Monoclinic Zr2Al2C3 from first principles

Zr2Al2C3 was modelled from Hf2V2C3 (C2/m; itself a constructed crystal) by replacing V by Al, then replacing Hf by Zr.

r2SCAN: meta-GGA DFT (VASP), gave the structure
PBEsol: plane-wave DFT (Quantum ESPRESSO), relaxed for itself
MACE-MPA-0: machine-learned potential, relaxed for itself

Computing times, on virtual CPUs of a shared Intel Xeon server
Method | k-points | One run
r2SCAN (VASP) | 12×12×7 | not given
r2SCAN (GPAW) | 12×12×7 | 6.7 min on 8 CPUs
PBEsol (Quantum ESPRESSO) | 12×12×7 | not given
LAK (VASP) | 12×12×7 | not given
OFR2 (VASP) | 12×12×7 | not given
MACE-MPA-0 | n/a | under 1 s on 1 CPU
One run is the wall time to compute the 7-atom cell from scratch, at fixed geometry with those k-points, plus any analysis of its bands, orbitals and charges, which differs between methods.

The formation energy's elemental references include diamond-cubic C. The density of states is a broadened average over interpolated bands, and can be 20% or more from the value at the Fermi level itself.

Formation energy (eV/atom): r2SCAN gives −0.513, PBEsol gives −0.390, MACE-MPA-0 gives −0.437
Volume per atom (Å³): r2SCAN gives 12.99, PBEsol gives 12.78, MACE-MPA-0 gives 13.11
Bulk modulus (GPa): MACE-MPA-0 gives 175
Density of states at E_F (states/eV per atom): r2SCAN gives 0.30, PBEsol gives 0.32

It has no band gap in r2SCAN, and the states at the Fermi level are mainly Zr d.

At 0 K, MACE-MPA-0 finds no imaginary vibration in a supercell of 56 atoms.

The crystal is monoclinic (C2/m). Its primitive cell in fractional coordinates:
a, b, c = 5.734, 5.734, 5.349 Å; α, β, γ = 108.41°, 108.41°, 33.21°
C 0 0 0
C 0.2419 0.2419 0.7363
C 0.7581 0.7581 0.2637
Al 0.1572 0.1572 0.3387
Al 0.8428 0.8428 0.6613
Zr 0.3854 0.3854 0.144
Zr 0.6146 0.6146 0.856